Relaxed point defects in Gd3Al5O12 (Ia-3d)

Each is one defect in a periodic cell, named by the atoms that it adds and removes. Nearby atoms may have rearranged, and its site needn't be the most stable one. Unless it was free, the lattice is the bulk crystal's, which may come from another functional.

One interstitial Si atom (Al20Gd12O48Si), relaxed in r2SCAN with the lattice free:
81
Lattice="6.033 6.2716 -6.1393 6.0928 6.1463 6.0726 6.0232 -6.1348 -6.014" pbc="T T T"
O 11.689 0.713 -10.337
Al 10.541 0.137 -9.107
Al 9.065 3.186 -9.148
O 9.435 1.39 -8.554
O 13.206 2.296 -8.542
Al 11.969 3.122 -7.531
O 8.463 3.578 -7.324
O 7.814 -0.196 -6.787
O 12.671 4.421 -6.551
O 6.56 -4.292 -6.432
Al 9.023 -1.375 -6.376
O 11.442 1.905 -6.351
Gd 9.053 1.66 -6.068
Al 9.063 4.733 -6.094
Al 6.042 6.269 -6.101
Gd 15.053 4.734 -5.967
O 6.591 1.934 -5.769
O 7.836 5.88 -5.52
O 13.851 6.713 -5.542
O 10.208 -0.414 -5.439
O 8.387 -2.468 -5.144
O 14.491 2.745 -4.767
O 9.629 3.617 -4.841
Al 5.994 3.14 -4.62
Gd 6.035 -3.056 -4.533
Gd 12.163 3.279 -4.539
O 6.463 -0.444 -4.284
O 11.65 5.639 -4.31
O 12.471 0.595 -4.215
Al 9.392 -2.051 -3.759
O 8.709 1.452 -3.697
O 15.564 5.004 -3.626
O 4.776 2.497 -3.532
O 13.367 8.747 -3.475
O 7.218 3.686 -3.432
O 9.342 7.231 -3.411
Al 7.554 0.255 -3.089
Gd 7.449 5.949 -3.123
Gd 13.608 6.245 -3.137
Gd 4.528 0.06 -2.979
Al 9.068 3.151 -3.043
Al 10.589 6.056 -2.968
Gd 10.688 0.369 -2.794
O 4.838 -2.528 -2.618
O 8.791 -0.876 -2.578
O 10.916 2.629 -2.631
O 13.373 3.773 -2.575
Si 8.847 8.604 -2.622
O 2.563 1.279 -2.508
O 9.434 4.857 -2.387
O 6.454 0.659 -1.771
O 5.597 5.654 -1.816
O 11.685 6.774 -1.812
Gd 12.18 9.405 -1.578
Gd 5.959 2.994 -1.539
Al 12.157 3.158 -1.464
O 3.655 3.522 -1.396
O 8.531 2.658 -1.238
O 9.572 8.71 -1.135
O 4.265 -0.428 -0.568
O 10.326 0.407 -0.476
O 7.834 6.531 -0.543
O 11.568 4.374 -0.321
Gd 3.044 1.555 -0.182
Al 6.033 0.007 0.025
Al 9.077 1.555 0.036
Gd 9.091 4.603 0.012
Al 6.04 6.159 0.006
Al 12.112 6.24 -0.016
Al 9.025 7.621 0.17
O 6.688 4.316 0.277
O 11.558 10.568 0.341
O 5.427 1.849 0.483
O 10.308 6.526 0.629
O 9.705 2.699 1.251
Al 6.197 3.113 1.474
O 8.718 4.874 2.482
O 5.105 3.987 2.552
Al 7.588 6.121 3.023
Al 9.109 9.275 2.965
O 6.506 5.583 4.329
